Relaxed point defects in SnGe3O8 (Cmmm)

Each is one defect in a periodic cell, named by the atoms that it adds and removes. Nearby atoms may have rearranged, and its site needn't be the most stable one. Unless it was free, the lattice is the bulk crystal's, which may come from another functional.

One interstitial Ge atom (Ge25O64Sn8, charge +2), loosely relaxed in r2SCAN:
97
Lattice="6.4078 -6.3135 5.9197 -6.4078 -6.3135 5.9197 6.4078 -6.3135 -5.9197" pbc="T T T"
O 6.504 -7.645 -4.437
O 5.179 -9.414 -2.97
Ge 6.713 -6.637 -2.968
O 4.423 -6.478 -2.972
O 3.391 -4.449 -1.699
O 3.244 -10.736 -1.593
O 9.657 -10.747 -1.588
O 3.161 -8.25 -1.572
Ge 6.44 -9.529 -1.519
O 6.505 -7.647 -1.5
Ge 3.056 -6.44 -1.46
O 1.203 -3.266 -0.05
Sn 6.373 -12.588 0.004
O 8.401 -12.57 -0.041
Sn 12.78 -12.6 -0.02
O 2.003 -12.522 0.032
O 7.609 -9.58 0.032
O 1.21 -9.527 -0.043
Sn 3.238 -9.51 0.004
O 5.252 -9.465 -0.029
O 1.992 -6.259 0.023
O 4.339 -6.343 -0.029
Sn 6.37 -6.286 0.002
Ge 9.467 -12.752 1.441
Ge 0.143 -9.347 1.438
O 6.445 -13.895 1.546
Ge 3.259 -12.631 1.484
Ge 6.354 -9.47 1.484
O 3.167 -8.205 1.546
O 6.427 -7.587 1.549
Ge 3.201 -6.319 1.527
Ge 0.034 -3.216 1.5
O 6.36 -11.352 1.581
O 3.251 -10.748 1.58
O 0.043 -7.536 1.553
O -0.041 -5.051 1.573
O 3.249 -4.433 1.57
O -0.186 -11.331 1.674
O 9.798 -10.76 1.678
O 2.043 -12.596 2.95
O 1.287 -9.486 2.949
O 7.57 -9.505 2.95
O -1.224 -9.309 2.949
Ge -0.011 -6.294 2.95
O 1.945 -6.289 2.949
O 1.276 -3.161 2.95
O 5.154 -15.741 2.951
O 4.475 -12.674 2.951
Ge 6.37 -12.642 2.951
O 8.322 -12.612 2.951
Ge -1.596 -11.052 2.953
Ge 3.242 -9.459 2.951
O 5.138 -9.426 2.952
O -1.976 -6.373 2.951
O 4.457 -6.359 2.95
Ge 6.384 -6.326 2.951
Ge -3.193 -3.179 2.95
O -0.183 -11.338 4.221
O 6.363 -11.353 4.321
O 3.248 -10.747 4.322
O 0.045 -7.535 4.348
O -0.04 -5.051 4.326
Ge 6.41 -15.781 4.372
O 3.181 -14.512 4.351
O 6.448 -13.896 4.354
Ge 3.257 -12.63 4.418
Ge 6.356 -9.47 4.418
O 3.163 -8.204 4.354
O -3.302 -8.144 4.414
O 6.429 -7.587 4.351
Ge -3.238 -6.26 4.399
Ge 3.201 -6.319 4.372
Ge 0.148 -9.343 4.462
Sn 3.238 -15.812 5.899
O 5.27 -15.751 5.926
O 4.358 -12.638 5.93
Sn 6.372 -12.59 5.897
O 2.001 -12.522 5.871
Sn -3.166 -9.499 5.92
O 1.212 -9.527 5.944
Sn 3.24 -9.509 5.898
O 5.253 -9.463 5.929
O -1.136 -9.442 5.893
O -2.049 -6.326 5.89
O 4.34 -6.346 5.927
O 3.106 -14.456 7.405
Ge 3.169 -12.573 7.422
Ge 0.003 -9.467 7.449
O -0.047 -11.353 7.491
O 3.245 -10.736 7.494
O -3.224 -8.2 7.47
O 3.158 -8.25 7.474
Ge 2.904 -15.476 8.869
O 1.926 -12.624 8.87
Ge -3.181 -9.461 8.871
O 1.258 -9.497 8.87
O -0.046 -11.353 10.251

One interstitial Ge atom (Ge25O64Sn8, charge +3, atomic moments summing to 0.9 μB), loosely relaxed in r2SCAN:
97
Lattice="6.4078 -6.3135 5.9197 -6.4078 -6.3135 5.9197 6.4078 -6.3135 -5.9197" pbc="T T T"
O 6.498 -7.63 -4.422
O 5.178 -9.41 -2.969
O 4.413 -6.474 -2.969
Ge 4.808 -4.737 -2.97
O 3.388 -4.428 -1.709
O 3.245 -10.738 -1.592
O 9.66 -10.743 -1.587
O 3.153 -8.253 -1.573
Ge 6.439 -9.524 -1.523
O 6.499 -7.631 -1.516
Ge 3.056 -6.446 -1.463
Sn 6.372 -12.586 0.002
O 8.403 -12.563 -0.034
O 2.005 -12.531 0.027
O 7.606 -9.57 0.027
O 1.208 -9.535 -0.036
Sn 3.239 -9.512 0.003
O 5.254 -9.455 -0.034
O 1.995 -6.251 0.015
O 4.337 -6.337 -0.04
Sn 6.372 -6.292 0.004
O 1.199 -3.257 -0.046
Ge 9.464 -12.759 1.444
Ge 0.147 -9.34 1.442
O 6.449 -13.895 1.546
Ge 3.261 -12.63 1.48
Ge 6.351 -9.47 1.48
O 3.164 -8.206 1.546
Ge 3.2 -6.318 1.526
Ge 0.031 -3.211 1.504
O 6.358 -11.354 1.581
O 3.252 -10.746 1.58
O 6.426 -7.587 1.55
O 0.05 -7.534 1.555
O -0.042 -5.049 1.573
O 3.252 -4.431 1.568
O -0.183 -11.356 1.687
O 9.796 -10.74 1.69
O 1.281 -9.494 2.95
O 1.947 -6.285 2.95
O 1.274 -3.158 2.95
O 5.157 -15.741 2.951
Ge 0.318 -12.928 2.951
O 4.471 -12.676 2.95
O 2.048 -12.588 2.95
Ge 6.365 -12.643 2.95
O 8.329 -12.605 2.951
Ge 3.247 -9.458 2.951
O 7.564 -9.512 2.951
O 5.141 -9.425 2.951
O -1.21 -9.313 2.95
Ge 9.297 -9.178 2.951
O -1.975 -6.377 2.951
O 4.454 -6.359 2.95
Ge -0.009 -6.289 2.95
Ge 6.382 -6.326 2.95
O -0.182 -11.359 4.211
O 3.184 -14.512 4.349
O 6.359 -11.355 4.321
O 3.252 -10.745 4.322
O 6.427 -7.588 4.349
O 0.052 -7.533 4.346
O -0.041 -5.049 4.327
Ge 6.411 -15.783 4.374
O 6.449 -13.895 4.354
Ge 3.261 -12.629 4.42
Ge 6.351 -9.471 4.42
O -3.295 -8.157 4.402
O 3.162 -8.205 4.354
Ge -3.236 -6.263 4.396
Ge 3.2 -6.317 4.374
Ge 0.148 -9.339 4.458
Sn 3.238 -15.806 5.897
O 5.274 -15.761 5.94
O 4.357 -12.646 5.935
Sn 6.372 -12.589 5.898
O 2.005 -12.53 5.874
Sn -3.168 -9.493 5.923
O 1.208 -9.536 5.936
Sn 3.239 -9.511 5.899
O 5.254 -9.454 5.934
O -1.133 -9.449 5.88
O -2.05 -6.333 5.886
O 4.336 -6.338 5.94
Sn 6.372 -6.293 5.896
O 3.112 -14.47 7.418
Ge 3.172 -12.577 7.425
Ge 0.003 -9.469 7.446
O -0.049 -11.356 7.488
O 3.245 -10.738 7.494
O 3.151 -8.252 7.475
O -3.224 -8.2 7.471
O 1.929 -12.628 8.87
Ge -3.178 -9.462 8.87
O 1.255 -9.502 8.87
Ge 3.212 -9.497 8.871
O -0.049 -11.357 10.252

One interstitial Sn atom (Ge24O64Sn9, charge +4), loosely relaxed in r2SCAN:
97
Lattice="6.4078 -6.3135 5.9197 -6.4078 -6.3135 5.9197 6.4078 -6.3135 -5.9197" pbc="T T T"
O 6.55 -7.667 -4.346
O 5.123 -9.443 -2.961
Ge 7.722 -7.7 -2.963
O 4.253 -6.65 -2.959
O 3.401 -4.431 -1.659
O 3.256 -10.738 -1.561
O 9.711 -10.728 -1.55
O 3.067 -8.249 -1.571
O 6.553 -7.666 -1.577
Ge 6.291 -9.546 -1.451
Ge 3.042 -6.422 -1.477
O 4.365 -6.372 -0.068
Sn 0.013 -12.621 0.029
O 2.055 -12.556 0.036
Sn 6.402 -12.587 0.025
O 8.427 -12.52 -0.028
O 7.57 -9.572 0.029
Sn 3.2 -9.465 0.004
O 1.193 -9.42 -0.04
O 5.212 -9.397 0.021
O 2.019 -6.206 0.027
O 1.163 -3.258 -0.03
O 10.772 -12.686 0.065
O 0.01 -11.18 1.445
Ge 0.116 -9.291 1.434
Ge -0.118 -3.236 1.448
Ge 9.452 -12.734 1.475
Ge 3.313 -12.511 1.476
Ge 6.377 -9.437 1.519
Ge 3.233 -6.314 1.52
O 3.303 -4.414 1.548
O 6.473 -13.861 1.582
O 6.31 -11.324 1.58
O 3.278 -10.68 1.586
O 3.16 -8.169 1.558
O 6.462 -7.556 1.56
O 0.066 -7.493 1.568
O -0.065 -5.042 1.568
O 9.806 -10.742 1.657
O 5.199 -15.684 2.958
O 4.478 -12.68 2.96
Ge 6.384 -12.598 2.959
O 8.289 -12.526 2.958
O 2.05 -12.427 2.958
Sn -1.21 -11.318 2.962
O 7.616 -9.519 2.96
O 1.276 -9.418 2.959
Ge 3.226 -9.398 2.959
O 5.151 -9.372 2.959
O -1.202 -9.324 2.959
Ge 9.422 -9.341 2.959
O -1.961 -6.364 2.959
Ge 0.006 -6.269 2.959
O 4.472 -6.322 2.958
O 1.972 -6.211 2.959
O 1.225 -3.209 2.956
O 2.976 -14.488 4.244
O 6.475 -13.863 4.335
O 6.312 -11.325 4.339
O 3.279 -10.681 4.333
O -0.063 -5.039 4.349
Ge 6.435 -15.76 4.403
Ge 3.312 -12.512 4.442
Ge 6.377 -9.438 4.4
O -3.291 -8.182 4.364
O 3.16 -8.169 4.36
O 6.462 -7.556 4.359
O 0.063 -7.491 4.35
Ge -3.219 -6.284 4.393
Ge 3.234 -6.314 4.398
O 0.016 -11.18 4.476
Ge 0.121 -9.289 4.484
Sn 3.196 -15.767 5.921
O 5.23 -15.611 5.887
O 4.383 -12.684 5.933
Sn 0.015 -12.623 5.89
O 2.056 -12.556 5.883
Sn 6.402 -12.591 5.892
Sn -3.211 -9.452 5.916
Sn 3.201 -9.465 5.914
O 5.212 -9.398 5.896
O -2.025 -6.37 5.905
O 1.195 -9.414 5.96
O -1.177 -9.299 5.951
Ge 3.189 -12.597 7.445
Ge 0.027 -9.446 7.434
O 3.116 -14.495 7.474
O -0.053 -11.335 7.469
O 3.255 -10.738 7.479
O 3.071 -8.248 7.489
O -3.434 -8.173 7.595
Ge 0.007 -12.591 8.879
O 1.945 -12.577 8.879
Ge -2.997 -9.579 8.879
O 1.242 -9.527 8.878
Ge 3.163 -9.505 8.879
O -0.054 -11.335 10.288

One interstitial Sn atom (Ge24O64Sn9, charge +2), loosely relaxed in r2SCAN:
97
Lattice="6.4078 -6.3135 5.9197 -6.4078 -6.3135 5.9197 6.4078 -6.3135 -5.9197" pbc="T T T"
O 6.633 -7.743 -4.546
O 5.194 -9.384 -2.962
Ge 6.804 -6.907 -2.962
O 4.111 -6.608 -2.962
O 3.39 -4.441 -1.666
O 3.26 -10.752 -1.59
O 9.667 -10.753 -1.572
O 3.106 -8.266 -1.555
Ge 6.442 -9.567 -1.483
Ge 2.987 -6.435 -1.485
O 6.634 -7.743 -1.378
O 1.222 -9.37 -0.081
O 4.335 -6.361 -0.065
O 1.208 -3.335 -0.072
O 2.033 -12.562 -0.002
Sn 6.365 -12.588 0.028
O 8.395 -12.568 -0.031
Sn 3.236 -9.521 0.004
O 5.253 -9.476 -0.007
O 1.987 -6.254 0.026
O 10.743 -12.674 0.061
O 7.616 -9.648 0.067
O -0.008 -11.115 1.335
Ge 0.143 -9.289 1.404
Ge 9.395 -12.749 1.481
Ge 3.256 -12.643 1.48
Ge 6.375 -9.466 1.505
O 3.187 -8.206 1.55
Ge 3.224 -6.323 1.524
Ge 0.034 -3.254 1.478
O 6.427 -13.864 1.577
O 6.3 -11.339 1.582
O 3.221 -10.751 1.586
O 6.436 -7.581 1.569
O 0.047 -7.501 1.562
O -0.049 -5.064 1.579
O 3.259 -4.439 1.568
O 9.798 -10.754 1.661
O 5.149 -15.729 2.957
O 4.457 -12.673 2.958
O 2.088 -12.646 2.958
Ge 6.321 -12.611 2.957
O 8.206 -12.553 2.957
Sn -1.189 -11.329 2.957
Ge 3.223 -9.457 2.958
O 7.61 -9.525 2.958
O 1.279 -9.426 2.958
O 5.142 -9.419 2.957
O -1.193 -9.341 2.958
Ge 9.415 -9.348 2.958
O -1.961 -6.379 2.958
O 4.466 -6.355 2.958
Ge 0.005 -6.289 2.958
O 1.963 -6.287 2.958
O 1.271 -3.178 2.957
O 6.427 -13.864 4.338
O 6.3 -11.339 4.333
O 3.221 -10.75 4.329
O 6.436 -7.581 4.346
O -0.048 -5.064 4.337
Ge 6.404 -15.751 4.377
O 3.165 -14.53 4.36
Ge 3.256 -12.643 4.435
Ge 6.374 -9.466 4.41
O -3.281 -8.198 4.363
O 3.188 -8.206 4.365
O 0.047 -7.501 4.353
Ge -3.227 -6.3 4.391
Ge 3.224 -6.323 4.392
Ge 0.143 -9.289 4.511
O -0.009 -11.115 4.58
Sn 3.245 -15.813 5.922
O 5.257 -15.613 5.885
O 4.36 -12.655 5.946
Sn -0.016 -12.598 5.946
O 2.033 -12.562 5.917
Sn 6.365 -12.589 5.887
Sn -3.163 -9.501 5.913
Sn 3.235 -9.521 5.911
O 5.252 -9.476 5.922
O -2.047 -6.342 5.889
O 1.221 -9.371 5.996
O -1.151 -9.299 5.951
Ge 3.18 -12.614 7.445
O 3.127 -14.512 7.472
O -0.048 -11.338 7.501
O 3.26 -10.752 7.506
Ge -0.004 -9.438 7.458
O 3.105 -8.266 7.47
O -3.243 -8.217 7.475
Ge -0.009 -12.614 8.877
O 1.935 -12.609 8.878
Ge -3.173 -9.474 8.877
O 1.243 -9.495 8.878
Ge 3.203 -9.492 8.877
O -0.048 -11.338 10.254
Sn -0.016 -12.599 11.808

O in place of one Ge atom (Ge23O65Sn8, charge -2), loosely relaxed in r2SCAN:
96
Lattice="6.4078 -6.3135 5.9197 -6.4078 -6.3135 5.9197 6.4078 -6.3135 -5.9197" pbc="T T T"
O 6.389 -7.619 -4.385
O 4.426 -6.305 -2.952
Ge 6.391 -6.306 -3
Ge 3.209 -3.166 -2.935
O 3.32 -10.763 -1.614
O 9.551 -10.751 -1.592
O 3.275 -8.206 -1.605
O 6.401 -7.572 -1.593
Ge 6.415 -9.457 -1.517
Ge 3.189 -6.331 -1.524
O 3.075 -4.46 -1.529
O 1.262 -9.6 -0.304
O 2.044 -12.586 0.001
O 4.371 -12.636 0.014
Sn 6.405 -12.638 0.018
O 10.766 -12.603 -0.004
Sn 0.001 -12.495 0.033
Sn 3.17 -9.487 -0.029
O 5.247 -9.469 0.002
O 7.607 -9.462 -0.015
Sn -0.001 -6.398 0.002
O 2.028 -6.404 0.02
O 4.366 -6.297 -0.007
O 1.14 -3.203 0.02
Sn 3.161 -3.163 0.01
Ge 3.185 -12.616 1.521
Ge 9.615 -12.615 1.516
Ge 6.459 -9.471 1.492
Ge 3.209 -6.327 1.518
Ge -0.036 -3.16 1.508
O 6.394 -13.893 1.578
O 0.008 -11.395 1.644
O 6.415 -11.356 1.574
O 3.212 -10.717 1.589
O 9.542 -10.742 1.577
O 3.277 -8.213 1.564
O 6.414 -7.587 1.559
O -0.015 -5.095 1.568
O 3.161 -4.443 1.574
O -0.024 -7.606 1.687
O 0.729 -9.001 1.788
O 8.348 -12.654 2.949
O 4.448 -6.326 2.948
O 1.232 -3.184 2.947
O 1.966 -12.636 2.962
O 4.457 -12.619 2.956
Ge 6.413 -12.616 2.964
O 5.205 -9.477 2.957
O 7.652 -9.47 2.969
Ge 3.341 -9.45 2.951
O 1.95 -6.355 2.966
O -1.954 -6.349 2.958
Ge -0.003 -6.283 3.011
Ge 6.408 -6.349 2.963
O -1.25 -3.18 2.952
Ge 3.19 -3.161 2.96
O -1.414 -9.47 3.119
O 1.278 -9.295 3.052
O 3.14 -14.518 4.327
O 6.419 -13.884 4.303
O 0.026 -11.355 4.343
O 3.18 -10.727 4.32
O 3.271 -8.201 4.348
Ge 6.389 -15.805 4.393
Ge 3.197 -12.644 4.389
O 6.409 -11.372 4.371
Ge -0.181 -9.485 4.38
Ge 6.418 -9.465 4.426
O -3.328 -8.186 4.389
O -0.026 -7.57 4.37
O 6.406 -7.576 4.39
Ge -3.213 -6.316 4.406
Ge 3.21 -6.307 4.404
O 0.002 -5.039 4.375
O 5.228 -15.749 5.749
Sn 3.301 -15.79 5.924
O 4.375 -12.664 5.918
Sn 0.001 -12.622 5.9
O 2.041 -12.607 5.91
O 1.119 -9.463 5.884
Sn 3.155 -9.476 5.91
O 5.205 -9.52 5.908
O 2.028 -6.351 5.915
O -1.222 -9.482 5.962
Ge 3.199 -12.653 7.439
Ge -0.008 -9.483 7.428
O 3.142 -14.521 7.499
O -0.01 -11.383 7.48
O 3.214 -10.755 7.473
O -3.239 -8.203 7.493
O 3.216 -8.209 7.478
O -1.273 -9.473 8.831
O 1.256 -9.484 8.811
O 1.949 -12.612 8.874
Ge 3.193 -9.483 8.867
O -0.051 -11.396 10.196

O in place of one Ge atom (Ge23O65Sn8, charge -4), loosely relaxed in r2SCAN:
96
Lattice="6.4078 -6.3135 5.9197 -6.4078 -6.3135 5.9197 6.4078 -6.3135 -5.9197" pbc="T T T"
O 5.831 -7.272 -4.015
Ge 3.241 -9.453 -2.958
Ge 9.591 -9.468 -2.95
O 4.294 -6.232 -2.96
O 3.217 -10.724 -1.579
O 9.642 -10.734 -1.56
O 3.228 -8.209 -1.574
O 3.224 -4.389 -1.572
Ge 6.414 -9.459 -1.486
O 6.422 -7.719 -1.483
Ge 3.204 -6.297 -1.544
O 1.19 -9.319 -0.054
O 1.21 -3.47 -0.083
O 4.351 -12.627 0.023
Sn 6.377 -12.624 0.031
O 8.41 -12.615 0.019
O 10.724 -12.58 -0.003
O 2.035 -12.523 -0.003
O 5.22 -9.552 0.049
Sn 3.201 -9.464 0.005
O 2.026 -6.321 -0.008
O 4.349 -6.298 -0.002
Sn 3.204 -3.16 0.008
O 7.588 -9.566 0.053
Sn -0.047 -12.577 0.202
O 0.694 -1.61 1.276
O 0.113 -11.158 1.513
Ge 0.011 -9.438 1.517
Ge 6.403 -9.445 1.532
Ge 3.22 -6.309 1.511
Ge 0.039 -3.259 1.526
O 6.399 -13.901 1.584
Ge 3.141 -12.614 1.559
Ge 9.585 -12.601 1.557
O 6.383 -11.346 1.588
O 3.22 -10.696 1.591
O 9.581 -10.693 1.574
O 3.222 -8.181 1.577
O -0.005 -7.56 1.575
O 6.409 -7.558 1.559
O -0.025 -5.109 1.581
O 3.221 -4.434 1.584
O -1.235 -3.245 2.94
O 2.04 -12.604 2.979
O 4.494 -12.628 2.955
Ge 6.371 -12.62 2.96
O 8.258 -12.606 2.979
Ge -3.175 -9.456 2.969
Ge 3.18 -9.451 2.974
O 7.657 -9.456 2.973
O -1.27 -9.363 2.967
O 5.157 -9.425 2.982
O 1.279 -9.339 2.99
O -1.973 -6.321 2.973
Ge -0.016 -6.335 2.988
O 1.951 -6.31 2.97
O 4.451 -6.311 2.971
Ge 6.403 -6.31 2.978
O 1.279 -3.323 3.013
O 6.382 -13.899 4.331
O 6.323 -11.358 4.339
Ge 6.405 -15.796 4.405
O 3.205 -14.526 4.351
Ge 3.177 -12.611 4.369
O 0.004 -11.24 4.396
O 3.241 -10.696 4.369
Ge 0 -9.499 4.418
Ge 6.422 -9.452 4.422
O -3.256 -8.18 4.368
O 3.231 -8.175 4.366
O -0.013 -7.573 4.374
O 6.42 -7.552 4.423
Ge -3.231 -6.296 4.428
Ge 3.196 -6.294 4.419
O -0.034 -5.068 4.367
Sn -0.004 -12.619 5.76
Sn 3.2 -15.765 5.926
O 5.224 -15.689 5.893
O 2.05 -12.608 5.924
O 4.37 -12.629 5.918
Sn 6.406 -12.639 5.893
O 5.254 -9.468 5.949
Sn 3.214 -9.444 5.936
O -1.181 -9.395 5.959
O 1.187 -9.393 5.962
Ge 3.189 -12.615 7.431
Ge 0.001 -9.489 7.442
O 3.176 -14.492 7.502
O -0.004 -11.375 7.474
O 3.208 -10.732 7.496
O -3.162 -8.224 7.497
O 3.152 -8.2 7.507
O 1.946 -12.604 8.888
O -1.254 -9.484 8.885
O 1.256 -9.484 8.887
O -0.015 -11.365 10.308

O in place of one Ge atom (Ge23O65Sn8, charge -1, atomic moments summing to 0.9 μB), loosely relaxed in r2SCAN:
96
Lattice="6.4078 -6.3135 5.9197 -6.4078 -6.3135 5.9197 6.4078 -6.3135 -5.9197" pbc="T T T"
O 6.384 -7.63 -4.379
Ge 6.393 -6.306 -3.005
O 4.428 -6.317 -2.946
Ge 3.205 -3.165 -2.931
O 3.259 -10.752 -1.596
O 9.58 -10.746 -1.583
O 3.246 -8.211 -1.593
O 6.408 -7.57 -1.594
Ge 6.437 -9.455 -1.524
Ge 3.187 -6.325 -1.522
O 3.078 -4.458 -1.528
O 1.275 -9.576 -0.27
O 2.041 -12.59 0.005
O 4.372 -12.622 0.013
Sn 6.408 -12.635 0.021
Sn -0.003 -12.529 0.035
Sn 3.24 -9.478 -0.018
O 5.277 -9.461 0.002
O 7.628 -9.46 -0.018
O 2.027 -6.384 0.016
O 4.366 -6.316 -0.002
O 1.133 -3.205 0.025
Sn 3.158 -3.165 0.012
Ge 3.188 -12.626 1.52
Ge 9.618 -12.617 1.517
Ge 6.49 -9.465 1.492
Ge 3.203 -6.318 1.52
Ge -0.043 -3.162 1.513
O 6.397 -13.893 1.576
O 0.001 -11.405 1.627
O 6.422 -11.348 1.572
O 3.215 -10.717 1.582
O 9.569 -10.74 1.577
O 3.222 -8.215 1.566
O 0.064 -7.602 1.65
O 6.424 -7.583 1.56
O -0.018 -5.11 1.569
O 3.169 -4.439 1.577
O 0.494 -9.091 1.801
O 8.35 -12.648 2.946
Ge 3.375 -9.46 2.943
O 5.217 -9.465 2.947
O 4.45 -6.338 2.949
O 1.239 -3.187 2.944
O 1.966 -12.64 2.961
O 4.461 -12.614 2.953
Ge 6.418 -12.618 2.957
O 7.665 -9.464 2.971
O 1.206 -9.302 2.954
O -1.948 -6.338 2.967
Ge 0 -6.286 3.014
O 1.948 -6.332 2.974
Ge 6.414 -6.339 2.964
O -1.256 -3.189 2.962
Ge 3.192 -3.162 2.962
O -1.422 -9.471 3.15
O 3.164 -14.522 4.335
O 6.426 -13.883 4.306
O 0.033 -11.351 4.34
O 3.164 -10.722 4.307
O 3.218 -8.215 4.327
Ge 6.361 -15.797 4.37
Ge 3.199 -12.645 4.385
O 6.409 -11.36 4.352
Ge -0.19 -9.483 4.413
Ge 6.422 -9.461 4.426
O -3.323 -8.188 4.394
O -0.019 -7.573 4.368
O 6.407 -7.577 4.384
Ge -3.217 -6.324 4.411
Ge 3.207 -6.307 4.403
O 0.004 -5.036 4.376
O 5.258 -15.742 5.76
Sn 3.319 -15.79 5.929
Sn 6.406 -12.679 5.898
Sn 0.004 -12.617 5.901
O 2.046 -12.613 5.909
O 4.377 -12.649 5.915
O 1.113 -9.462 5.884
Sn 3.151 -9.477 5.907
O 5.201 -9.52 5.904
O 2.031 -6.343 5.916
O 4.357 -6.312 5.909
O -1.224 -9.482 5.972
Ge 3.204 -12.648 7.439
Ge -0.01 -9.482 7.429
O 3.178 -14.52 7.499
O -0.005 -11.379 7.483
O 3.204 -10.75 7.477
O -3.235 -8.207 7.494
O 3.207 -8.213 7.478
O -1.272 -9.472 8.827
O 1.246 -9.482 8.838
O 1.954 -12.619 8.874
Ge 3.192 -9.478 8.865
O -0.028 -11.389 10.214

O in place of one Ge atom (Ge23O65Sn8, charge -3, atomic moments summing to 0.9 μB), loosely relaxed in r2SCAN:
96
Lattice="6.4078 -6.3135 5.9197 -6.4078 -6.3135 5.9197 6.4078 -6.3135 -5.9197" pbc="T T T"
O 6.401 -7.622 -4.384
O 5.141 -9.458 -2.958
O 7.644 -9.47 -2.957
Ge 9.587 -9.471 -2.958
Ge 6.378 -6.321 -2.997
O 4.412 -6.319 -2.943
O 3.306 -10.747 -1.594
O 9.545 -10.747 -1.594
O 3.257 -8.198 -1.587
O 6.401 -7.577 -1.586
Ge 6.395 -9.472 -1.522
Ge 3.177 -6.326 -1.516
O 3.087 -4.452 -1.534
O 1.242 -9.577 -0.343
O 2.038 -12.567 0.007
O 10.757 -12.606 -0.007
Sn -0.009 -12.502 0.024
Sn 3.12 -9.475 0
O 5.232 -9.469 -0.001
O 7.599 -9.475 -0.018
Sn -0.018 -6.394 0.025
O 2.032 -6.375 0.01
O 4.362 -6.303 0.003
Sn 6.398 -6.306 -0.016
O 1.156 -3.163 0.004
Sn 3.175 -3.157 0.003
Ge 3.193 -12.616 1.523
Ge 9.611 -12.61 1.518
Ge 6.449 -9.474 1.489
Ge 3.189 -6.328 1.522
O -0.016 -4.991 1.548
Ge -0.031 -3.148 1.508
O 6.399 -13.883 1.559
O -0.058 -11.435 1.639
O 6.406 -11.358 1.559
O 3.282 -10.73 1.592
O 9.552 -10.737 1.577
O 3.286 -8.216 1.587
O 6.41 -7.588 1.558
O -0.067 -7.49 1.621
O 3.162 -4.431 1.57
O 0.964 -9.428 1.876
O 8.34 -12.639 2.947
Ge -0.029 -6.308 2.924
O 4.45 -6.32 2.943
Ge 9.59 -15.787 2.965
O 1.965 -12.604 2.968
O 4.459 -12.637 2.951
Ge 6.407 -12.614 2.961
Ge -3.178 -9.47 2.984
Ge 3.356 -9.471 2.98
O 5.215 -9.468 2.961
O 7.658 -9.472 2.961
O -1.994 -6.324 2.974
O 1.96 -6.34 2.966
Ge 6.4 -6.339 2.959
O -1.4 -9.466 3.117
O 1.4 -9.481 3.179
O 3.132 -14.51 4.328
O 6.403 -13.867 4.297
O -0.014 -11.368 4.345
O -0.004 -7.577 4.341
O -0.013 -5.052 4.333
Ge 6.365 -15.785 4.389
Ge 3.201 -12.638 4.398
O 6.405 -11.366 4.374
O 3.285 -10.747 4.362
Ge -0.155 -9.474 4.364
Ge 6.43 -9.464 4.426
O -3.327 -8.177 4.385
O 3.284 -8.196 4.363
O 6.41 -7.571 4.382
Ge -3.227 -6.301 4.404
Ge 3.204 -6.305 4.397
O 5.198 -15.776 5.731
Sn 3.291 -15.785 5.92
O 2.022 -12.604 5.915
O 4.345 -12.649 5.91
O 1.13 -9.475 5.89
Sn 3.166 -9.472 5.923
O 5.213 -9.471 5.903
O -2.041 -6.336 5.927
Sn -0.007 -6.326 5.904
O 2.025 -6.335 5.913
O -1.209 -9.468 5.951
Ge 3.2 -12.647 7.439
Ge -0.004 -9.474 7.417
O 3.136 -14.518 7.496
O -0.022 -11.376 7.477
O 3.214 -10.744 7.485
O -3.251 -8.198 7.49
O 3.205 -8.2 7.486
O -1.277 -9.461 8.818
O 1.245 -9.477 8.803
O 1.931 -12.605 8.87
O -0.061 -11.394 10.193

O in place of one Ge atom (Ge23O65Sn8, charge +1, atomic moments summing to 0.8 μB), loosely relaxed in r2SCAN:
96
Lattice="6.4078 -6.3135 5.9197 -6.4078 -6.3135 5.9197 6.4078 -6.3135 -5.9197" pbc="T T T"
O 6.426 -7.658 -4.404
O 5.863 -6.354 -2.964
O 4.581 -6.33 -2.962
O 3.201 -10.731 -1.574
O 9.626 -10.735 -1.573
O 3.242 -8.175 -1.571
O 3.243 -4.455 -1.571
Ge 6.402 -9.507 -1.522
O 6.422 -7.66 -1.515
Ge 3.093 -6.315 -1.396
Sn 0.016 -12.62 0.047
Sn 3.209 -9.481 0.004
O 5.237 -9.531 0.018
O 7.582 -9.49 0.003
O 1.176 -9.443 -0.01
O 4.357 -6.313 0.002
O 1.174 -3.174 -0.003
O 2.001 -6.314 0.066
Ge 9.501 -12.629 1.396
Ge 3.261 -12.626 1.489
O 0.039 -11.281 1.513
Ge 6.411 -9.46 1.521
Ge -0.003 -9.446 1.52
Ge 3.224 -6.315 1.544
Ge -0.006 -3.193 1.522
O 6.458 -13.883 1.58
O 6.46 -11.368 1.575
O 3.177 -10.753 1.59
O 9.65 -10.769 1.57
O 3.222 -8.207 1.571
O -0.013 -7.573 1.576
O 6.406 -7.573 1.556
O -0.012 -5.062 1.578
O 3.217 -4.421 1.572
O 5.16 -15.767 2.959
O 7.674 -15.78 2.96
O 2.011 -12.639 2.959
O 4.503 -12.625 2.96
Ge 6.398 -12.622 2.96
O 8.46 -12.627 2.96
Ge -3.199 -9.472 2.96
O -1.263 -9.473 2.959
Ge 3.191 -9.461 2.959
O 5.161 -9.486 2.959
O 7.674 -9.472 2.96
O 1.256 -9.422 2.959
O -1.968 -6.317 2.959
Ge -0.007 -6.321 2.96
O 1.961 -6.316 2.96
O 4.469 -6.314 2.959
Ge -3.204 -3.159 2.959
O -1.265 -3.159 2.959
O 1.252 -3.201 2.96
Ge 3.194 -3.166 2.96
O 3.178 -14.501 4.329
O 6.458 -13.884 4.34
O 6.46 -11.367 4.344
O 3.177 -10.753 4.329
O -3.207 -8.213 4.346
O 3.223 -8.207 4.348
O -0.013 -7.574 4.342
O -0.012 -5.062 4.342
Ge 6.411 -15.791 4.397
Ge 3.261 -12.627 4.43
O 0.033 -11.282 4.405
Ge 6.411 -9.46 4.398
Ge -0.002 -9.448 4.4
O 6.406 -7.572 4.36
Ge -3.22 -6.316 4.392
Ge 3.224 -6.315 4.375
Sn 3.209 -15.775 5.913
O 5.237 -15.726 5.897
Sn 0.015 -12.619 5.87
O 2.057 -12.631 5.916
O 4.377 -12.627 5.931
Sn 6.386 -12.63 5.921
Sn -3.198 -9.461 5.925
Sn 3.208 -9.48 5.914
O 5.237 -9.529 5.901
O -1.171 -9.411 5.942
O 1.176 -9.44 5.93
O -4.35 -6.317 5.922
O -2.03 -6.314 5.907
Sn -0.021 -6.318 5.917
O 2.002 -6.315 5.853
O 4.358 -6.314 5.917
Ge 3.187 -12.629 7.447
Ge 0.004 -9.477 7.441
O 3.201 -14.527 7.492
O 0 -11.364 7.481
O 3.2 -10.731 7.492
O -3.231 -8.188 7.51
O 3.242 -8.175 7.491
Ge 0.008 -12.627 8.877
O 1.946 -12.629 8.879
O 0 -11.365 10.276
